Relaxed crystal structures

Ag2CdZn (Fm-3m), relaxed in r2SCAN:
{"group": "Fm-3m", "cell": {"a": 6.504}, "sites": [["Ag", "8c", 0.25, 0.25, 0.25], ["Zn", "4a", 0, 0, 0], ["Cd", "4b", 0.5, 0.5, 0.5]]}

Na2BaZn (Fm-3m), relaxed in r2SCAN:
{"group": "Fm-3m", "cell": {"a": 8.069}, "sites": [["Na", "8c", 0.25, 0.25, 0.25], ["Zn", "4a", 0, 0, 0], ["Ba", "4b", 0.5, 0.5, 0.5]]}

Na2BaZn (P4mm), relaxed in r2SCAN:
{"group": "P4mm", "cell": {"a": 4.041, "c": 8.736}, "sites": [["Ba", "1a", 0, 0, 0], ["Zn", "1b", 0.5, 0.5, 0.219], ["Na", "1a", 0, 0, 0.4023], ["Na", "1b", 0.5, 0.5, 0.6424]]}

BaAg2Zn (R-3m), relaxed in r2SCAN:
{"group": "R-3m", "cell": {"a": 4.637, "c": 16.99}, "sites": [["Zn", "3a", 0, 0, 0], ["Ba", "3b", 0, 0, 0.5], ["Ag", "6c", 0, 0, 0.3035]]}

NaBaAgZn (R3m), relaxed in r2SCAN:
{"group": "R3m", "cell": {"a": 4.742, "c": 18.733}, "sites": [["Ba", "3a", 0, 0, 0.0995], ["Na", "3a", 0, 0, 0.9091], ["Ag", "3a", 0, 0, 0.3145], ["Zn", "3a", 0, 0, 0.6516]]}

BaAg2Zn (P4mm), relaxed in r2SCAN:
{"group": "P4mm", "cell": {"a": 4.165, "c": 6.164}, "sites": [["Ba", "1a", 0, 0, 0], ["Ag", "2c", 0.5, 0, 0.4611], ["Zn", "1b", 0.5, 0.5, 0.7138]]}

Ag2HgZn (P4/mmm), relaxed in r2SCAN:
{"group": "P4/mmm", "cell": {"a": 3.114, "c": 7.219}, "sites": [["Zn", "1a", 0, 0, 0], ["Hg", "1b", 0, 0, 0.5], ["Ag", "2h", 0.5, 0.5, 0.2185]]}

Na2BaZn (P4mm), relaxed in PBEsol:
{"group": "P4mm", "cell": {"a": 3.942, "c": 8.763}, "sites": [["Ba", "1a", 0, 0, 0], ["Zn", "1b", 0.5, 0.5, 0.2142], ["Na", "1a", 0, 0, 0.4024], ["Na", "1b", 0.5, 0.5, 0.6549]]}

NaLiBaZn (P4mm), relaxed in r2SCAN:
{"group": "P4mm", "cell": {"a": 3.829, "c": 8.593}, "sites": [["Ba", "1a", 0, 0, 0], ["Zn", "1b", 0.5, 0.5, 0.2436], ["Li", "1a", 0, 0, 0.3825], ["Na", "1b", 0.5, 0.5, 0.6149]]}

Na2SrZn (P4mm), relaxed in r2SCAN:
{"group": "P4mm", "cell": {"a": 3.907, "c": 8.759}, "sites": [["Sr", "1a", 0, 0, 0], ["Zn", "1b", 0.5, 0.5, 0.2044], ["Na", "1a", 0, 0, 0.3956], ["Na", "1b", 0.5, 0.5, 0.6615]]}
